Relaxed surfaces of PtHf5Ba6O18 (R-3m)

Miller indices refer to the conventional cell with roughly a = 5.9 Å, c = 44.1 Å. A slab's termination, or an adsorbate's site, needn't be the most stable one. Unless it was free, the lattice is the bulk crystal's, which may come from another functional.

A (10-14) slab (18 Ba, 15 Hf, 54 O and 3 Pt atoms), relaxed in r2SCAN:
90
Lattice="5.9189 0 0 0 16.2626 0 0 0 31.3921" pbc="T T F"
O 0 3.071 8.104
Ba 2.959 2.65 8.311
O 2.959 5.152 8.516
Ba 0 5.539 8.594
O 1.444 0.886 9.886
O 4.475 0.886 9.886
Hf 0 2.462 9.978
O 0 14.47 10.02
Ba 2.959 14.863 10.065
O 1.491 3.771 10.522
O 4.428 3.771 10.522
Hf 2.959 5.329 10.491
O 1.399 6.686 10.64
O 4.52 6.686 10.64
Pt 0 16.23 11.034
Hf 0 8.021 11.327
O 1.474 9.462 11.536
O 4.445 9.462 11.536
O 1.576 12.382 11.61
O 4.343 12.382 11.61
Hf 2.959 10.866 11.725
Hf 0 13.581 11.863
O 0 1.725 12.079
Ba 2.959 1.749 12.204
O 1.374 15.301 12.205
O 4.545 15.301 12.205
O 2.959 5.097 12.698
Ba 0 4.541 12.752
O 0 7.494 13.19
Ba 2.959 7.735 13.191
Ba 0 10.582 13.672
O 2.959 10.797 13.67
Ba 2.959 13.884 13.866
O 0 13.292 13.986
Ba 0 0.549 14.489
O 1.582 3.034 14.481
O 4.337 3.034 14.481
O 2.959 0.389 14.682
Hf 2.959 4.664 14.666
O 1.477 5.958 15.166
O 4.442 5.958 15.166
O 1.466 8.881 15.329
O 4.453 8.881 15.329
Hf 0 7.373 15.369
Pt 2.959 2.154 15.696
Hf 2.959 10.286 15.696
Hf 0 13.198 16.023
O 1.466 11.69 16.063
O 4.453 11.69 16.063
O 1.477 14.613 16.227
O 4.442 14.613 16.227
O 2.959 3.919 16.71
Hf 2.959 15.907 16.726
O 1.582 1.274 16.911
O 4.337 1.274 16.911
Ba 0 3.759 16.903
O 0 7.279 17.406
Ba 2.959 6.687 17.526
O 2.959 9.774 17.722
Ba 0 9.989 17.721
Ba 2.959 12.836 18.201
O 0 13.077 18.202
Ba 0 16.03 18.64
O 2.959 15.474 18.694
Ba 2.959 2.559 19.188
O 1.374 5.27 19.187
O 4.545 5.27 19.187
O 0 2.584 19.313
Hf 0 6.99 19.53
Hf 2.959 9.705 19.667
O 1.576 8.189 19.783
O 4.343 8.189 19.783
O 1.474 11.109 19.856
O 4.445 11.109 19.856
Hf 0 12.55 20.065
Pt 0 4.341 20.358
O 1.399 13.885 20.752
O 4.52 13.885 20.752
O 1.491 0.537 20.87
O 4.428 0.537 20.87
Hf 2.959 15.242 20.901
Ba 2.959 5.708 21.327
Hf 0 1.847 21.414
O 0 6.101 21.372
O 1.444 3.423 21.507
O 4.475 3.423 21.507
Ba 0 15.032 22.798
O 2.959 15.419 22.876
Ba 2.959 1.658 23.081
O 0 1.237 23.288

A (10-14) slab (18 Ba, 15 Hf, 54 O and 3 Pt atoms), relaxed in r2SCAN:
90
Lattice="5.9189 0 0 0 16.2626 0 0 0 29.22" pbc="T T F"
Ba 0 2.108 8.045
O 2.959 2.349 8.01
O 0 4.646 8.422
Ba 2.959 4.815 8.528
O 1.582 10.67 8.79
O 4.336 10.67 8.79
O 2.959 7.968 9.032
Ba 0 8.434 8.984
Hf 2.959 12.279 9.025
O 1.476 13.599 9.315
O 4.443 13.599 9.315
O 1.38 0.241 9.537
O 4.539 0.241 9.537
Hf 0 14.977 9.639
Hf 2.959 1.548 9.829
Pt 2.959 9.769 9.952
O 1.483 3.045 10.349
O 4.436 3.045 10.349
Hf 0 4.529 10.429
O 1.487 5.96 10.686
O 4.432 5.96 10.686
O 2.959 11.627 10.905
Hf 2.959 7.288 11.059
Ba 0 11.446 11.079
O 1.554 8.917 11.196
O 4.365 8.917 11.196
O 0 14.805 11.574
Ba 2.959 14.508 11.699
O 2.959 1.067 11.997
Ba 0 1.399 12.007
Ba 2.959 4.103 12.527
O 0 4.301 12.586
Ba 0 7.157 12.955
O 2.959 6.957 13.06
Ba 2.959 10.329 13.45
O 1.378 12.802 13.366
O 4.54 12.802 13.366
O 0 10.176 13.625
Hf 0 14.448 13.621
O 1.497 15.723 13.952
O 4.422 15.723 13.952
Hf 2.959 0.955 14.073
O 1.48 2.383 14.254
O 4.439 2.383 14.254
Hf 0 3.823 14.61
Pt 0 11.954 14.61
O 1.48 5.263 14.966
O 4.439 5.263 14.966
Hf 2.959 6.691 15.147
O 1.497 8.185 15.267
O 4.422 8.185 15.267
Hf 0 9.46 15.599
O 0 13.733 15.595
Ba 2.959 13.579 15.77
O 1.378 11.106 15.854
O 4.54 11.106 15.854
O 2.959 0.688 16.16
Ba 0 0.488 16.265
O 0 3.345 16.634
Ba 2.959 3.543 16.693
Ba 0 6.247 17.213
O 2.959 6.579 17.223
Ba 2.959 9.4 17.521
O 0 9.104 17.646
O 1.554 14.991 18.024
O 4.365 14.991 18.024
Ba 0 12.462 18.141
Hf 2.959 0.358 18.161
O 2.959 12.281 18.314
O 1.487 1.685 18.533
O 4.432 1.685 18.533
Hf 0 3.116 18.791
O 1.483 4.601 18.871
O 4.436 4.601 18.871
Pt 2.959 14.139 19.268
Hf 2.959 6.097 19.391
Hf 0 8.931 19.581
O 1.38 7.405 19.683
O 4.539 7.405 19.683
O 1.476 10.31 19.905
O 4.443 10.31 19.905
Hf 2.959 11.629 20.195
Ba 0 15.474 20.236
O 2.959 15.94 20.188
O 1.582 13.239 20.43
O 4.336 13.239 20.43
Ba 2.959 2.831 20.692
O 0 3 20.798
O 2.959 5.297 21.21
Ba 0 5.538 21.175

A (10-11) slab (18 Ba, 15 Hf, 54 O and 3 Pt atoms), relaxed in r2SCAN with the first 38 atoms held:
90
Lattice="5.9189 0 0 -2.9595 14.8553 0 0 0 31.0757" pbc="T T F"
Hf 2.959 7.133 12.278
Ba 2.959 3.304 12.722
O 0 3.562 12.687
O -1.475 8.421 12.992
O 1.475 8.421 12.992
Ba 0 13.723 13.235
O 2.959 13.412 13.384
Hf 0 9.707 13.7
O 1.383 1.168 13.885
O 4.536 1.168 13.885
O 2.959 6.14 14.119
Ba 0 6.184 14.108
O -1.476 10.997 14.409
O 1.476 10.997 14.409
Hf 0 2.696 14.512
Pt 0 0 14.824
Hf 2.959 12.16 15.136
O 1.483 3.858 15.24
O 4.435 3.858 15.24
O 0 8.715 15.53
Ba 2.959 8.672 15.54
O -1.576 13.687 15.763
O 1.576 13.687 15.763
Hf 2.959 5.148 15.948
O 0 1.444 16.265
Ba 2.959 1.133 16.413
O 1.484 6.434 16.657
O 4.435 6.434 16.657
Ba 0 11.551 16.927
O 2.959 11.293 16.961
Hf 0 7.722 17.37
Ba 0 3.894 17.814
O 2.959 4.152 17.779
O -1.484 9.011 18.084
O 1.484 9.011 18.084
Ba 2.959 14.312 18.327
O 0 14.001 18.476
Hf 2.959 10.296 18.792
O 3.117 7.819 7.585
O 0.038 12.859 8.335
Ba 3.055 13.373 8.345
Hf 2.829 9.223 8.78
O 1.651 0.562 8.933
O 4.441 0.569 8.931
Ba 2.938 5.695 8.938
O 1.045 10.022 9.039
O 0.212 5.769 9.196
O -1.819 10.68 9.212
Hf 3.022 2.01 9.57
Pt 0.088 14.219 9.775
Hf -0.066 11.476 9.889
O 4.401 3.374 10.024
O 1.569 3.251 10.186
O 2.919 8.153 10.415
Ba -0.026 7.961 10.548
O 1.445 12.894 10.57
Hf 0.034 4.575 10.723
O -1.343 13.075 10.671
O 3.073 0.906 11.231
Ba 0.062 0.726 11.34
O 4.433 5.871 11.543
O 1.483 5.856 11.648
O -0.038 10.648 11.783
Ba 2.963 11.102 11.898
O 1.567 1.741 18.988
O 4.378 1.786 19.008
Ba 2.944 6.695 19.086
O 0.035 6.767 19.266
O 1.473 11.536 19.458
Hf 2.946 3.259 19.576
O -1.481 11.482 19.591
Pt 2.978 0.566 19.938
O 1.399 4.385 20.25
O 4.283 4.614 20.289
Hf 0.012 12.704 20.382
Ba -0.004 9.281 20.542
O 2.897 9.169 20.62
O -1.388 14.249 20.806
O 1.431 14.249 20.796
Hf 0.01 5.596 21.192
Ba 0.021 1.714 21.297
O 2.992 2.108 21.383
O 1.622 6.693 22.017
O -1.285 7.072 21.975
O 0.188 11.606 21.965
Ba 2.855 11.732 22.194
Hf 2.996 8.108 22.276
O -0.226 4.235 22.61
Ba 3.086 4.359 22.732
O 2.937 9.577 23.454

A (10-17) slab (18 Ba, 15 Hf, 54 O and 3 Pt atoms), relaxed in r2SCAN with the first 32 atoms held:
90
Lattice="5.9189 0 0 -2.9595 18.9951 0 0 0 27.7465" pbc="T T F"
O -1.576 14.914 11.882
O 1.576 14.914 11.882
O -1.476 11.918 12.181
O 1.476 11.918 12.181
Hf 2.959 13.289 12.172
Hf 0 10.448 12.275
O 1.475 8.983 12.366
O 4.444 8.983 12.366
O 1.475 6.043 12.543
O 4.444 6.043 12.543
Hf 2.959 7.513 12.454
Hf 0 4.578 12.634
Hf 2.959 1.738 12.737
O 1.476 3.109 12.728
O 4.443 3.109 12.728
O 1.576 0.112 13.026
O 4.342 0.112 13.026
Ba 2.959 16.817 13.711
Ba 0 13.735 14.01
O 0 16.634 14.003
O 2.959 13.535 14.177
O 0 10.592 14.351
Ba 2.959 10.561 14.383
Pt 0 18.625 14.445
Ba 0 7.693 14.508
O 2.959 7.662 14.54
O 0 4.719 14.714
O 2.959 1.62 14.887
Ba 2.959 4.519 14.881
Ba 0 1.437 15.179
O -1.383 18.142 15.864
O 1.383 18.142 15.864
O -0.002 11.758 7.749
O 1.604 8.783 8.174
O 4.315 8.782 8.175
Hf 0 9.934 8.213
Hf 2.959 7.215 8.402
O 1.462 5.812 8.458
O 4.456 5.812 8.458
O 1.489 2.872 8.639
O 4.429 2.873 8.636
Hf 0 4.278 8.6
O -1.482 18.963 8.736
O 1.485 18.965 8.735
Hf 2.96 1.38 8.763
Hf 2.96 17.576 8.826
O -1.601 15.97 9.043
O 1.6 15.97 9.044
Ba -0.001 13.764 9.33
O 2.96 13.398 10.037
Ba 2.959 10.463 10.145
O 0 10.188 10.177
Ba -0.001 7.328 10.385
O 2.958 7.409 10.351
Pt 2.96 15.394 10.43
Ba 2.959 4.451 10.453
O -0.001 4.43 10.551
O 2.962 1.51 10.718
Ba 0.001 1.34 10.797
O 2.959 17.456 10.821
Ba 0 17.105 11.094
O 1.568 15.226 16.185
Hf -0.001 16.51 16.234
O 1.362 12.303 16.298
Hf 2.952 13.684 16.317
O -1.398 15.048 16.265
Hf 0.003 10.769 16.445
O -1.59 12.096 16.373
O -1.374 9.15 16.527
O 1.573 9.345 16.55
Hf 2.975 7.772 16.692
O 1.697 3.604 16.807
Hf 0.087 4.841 16.79
O 4.318 6.148 16.763
O 1.329 6.461 16.834
O 4.674 3.151 17.206
Ba 2.899 1.152 17.555
Ba 2.851 17.145 17.865
O 0.104 16.752 18.176
O 5.558 0.814 18.257
O 2.83 13.622 18.333
Ba 0.074 13.736 18.289
Ba 2.96 10.878 18.406
O 0.011 10.841 18.499
Ba -0.024 8.06 18.587
Pt 0.001 2.61 18.712
O 3.052 7.953 18.699
Ba 2.986 4.868 18.81
O -0.048 4.702 18.886
O 1.544 2.683 19.684

A (2 0 -2 11) slab (30 Ba, 25 Hf, 90 O and 5 Pt atoms), relaxed in r2SCAN with the first 60 atoms held:
150
Lattice="5.9189 0 0 -2.9595 34.9899 0 0 0 26.5706" pbc="T T F"
Hf 0 7.393 11.432
O 0 23.15 11.393
O 1.383 5.745 11.534
O 4.536 5.745 11.534
O 1.483 8.757 11.579
O 4.435 8.757 11.579
O 2.959 26.248 11.573
Hf 2.959 10.227 11.653
O 1.484 11.693 11.729
O 4.435 11.693 11.729
Ba 2.959 22.936 11.662
Ba 0 26.031 11.717
O 0 29.192 11.736
Ba 2.959 29.227 11.707
Hf 0 13.164 11.808
Ba 0 0.296 11.9
O 1.484 14.634 11.888
O 4.435 14.634 11.888
Ba 0 32.09 11.909
O 2.959 32.125 11.881
O 2.959 0.079 12.043
Ba 2.959 3.392 11.954
Hf 2.959 16.1 11.964
O -1.483 17.571 12.038
O 1.483 17.571 12.038
O -1.383 20.582 12.082
O 1.383 20.582 12.082
O 0 3.177 12.224
Hf 0 18.934 12.185
Pt 0 5.105 12.889
O 0 7.032 13.555
Hf 2.959 26.265 13.593
O 2.959 10.13 13.735
O -1.576 24.617 13.696
O 1.576 24.617 13.696
O -1.476 27.628 13.741
O 1.476 27.628 13.741
Ba 2.959 6.817 13.824
Hf 0 29.099 13.815
Ba 0 9.913 13.879
O 0 13.074 13.898
Ba 2.959 13.109 13.869
O -1.475 30.565 13.891
O 1.475 30.565 13.891
O 2.959 16.007 14.043
Hf 2.959 32.035 13.97
O -1.475 33.506 14.05
O 1.475 33.506 14.05
Ba 0 15.972 14.071
Ba 2.959 19.168 14.062
Ba 0 22.264 14.116
Hf 0 34.972 14.126
O 1.483 1.452 14.2
O 4.435 1.452 14.2
O 1.383 4.464 14.244
O 4.536 4.464 14.244
O 0 18.951 14.205
Hf 0 2.816 14.347
O 2.959 22.049 14.385
Pt 2.959 23.976 15.051
O 2.959 0.952 8.126
O 2.959 4.633 8.456
Pt 2.959 2.818 8.822
O 0 7.458 9.45
O -1.374 21.919 9.422
O 1.374 21.919 9.422
Hf 0 23.564 9.411
O -1.479 24.915 9.485
O 1.479 24.915 9.485
Ba 2.959 7.323 9.586
O 2.959 10.247 9.614
Hf 2.959 26.374 9.625
Ba 0 4.078 9.678
Ba 0 10.376 9.679
O -1.485 27.817 9.667
O 1.485 27.817 9.667
O 0 13.327 9.76
Ba 2.959 13.322 9.85
Hf 0 29.257 9.784
O -1.475 30.752 9.817
O 1.475 30.752 9.817
Hf 2.959 0.006 9.901
O 2.959 16.023 9.918
Ba 2.959 19.727 9.92
Hf 2.959 32.194 9.928
Ba 0 16.115 9.984
O -1.528 33.706 9.964
O 1.528 33.706 9.964
O 1.689 1.918 10.055
O 4.23 1.918 10.055
O 0 19.272 10.074
Pt 0 21.207 10.7
O 2.959 25.922 15.674
Hf 2.959 10.131 15.774
Ba 0 25.88 15.818
O 1.553 8.513 15.895
O 4.366 8.513 15.895
O 1.504 11.536 15.942
O 4.415 11.536 15.942
O 0 28.993 15.882
Hf 0 12.949 16.036
O 1.478 14.465 16.03
O 4.441 14.465 16.03
Hf 2.959 15.926 16.145
Ba 2.959 28.835 16.136
Ba 0 31.891 16.144
O 2.959 31.926 16.062
O 0 34.891 16.221
Ba 2.959 2.886 16.343
O 1.48 17.409 16.268
O 4.439 17.409 16.268
Hf 0 18.857 16.296
O -1.468 20.361 16.315
O 1.468 20.361 16.315
Ba 2.959 34.796 16.308
O 0 2.851 16.383
Ba 0 6.004 16.392
O -1.579 23.387 16.463
O 1.579 23.387 16.463
O 2.959 5.846 16.616
Hf 2.959 21.732 16.598
Pt 2.959 7.839 17.255
O -1.37 27.368 17.827
O 1.37 27.368 17.827
O 2.959 9.77 17.881
Hf 0 28.841 17.853
Ba 0 9.279 18.035
Ba 2.959 12.967 17.952
O -1.499 30.343 18.008
O 1.499 30.343 18.008
Hf 2.959 31.797 18.022
O 0 13.102 18.057
Ba 0 15.728 18.083
O -1.479 33.296 18.15
O 1.479 33.296 18.15
O 2.959 15.73 18.193
Ba 2.959 25.594 18.22
Hf 0 34.757 18.17
O 1.481 1.245 18.292
O 4.438 1.245 18.292
Hf 0 2.676 18.336
Ba 2.959 18.696 18.265
O 0 18.97 18.347
Ba 0 21.565 18.283
O 1.47 4.135 18.525
O 4.449 4.135 18.525
O 1.588 7.127 18.541
O 4.33 7.127 18.541
O 2.959 21.429 18.55
Hf 2.959 5.476 18.579
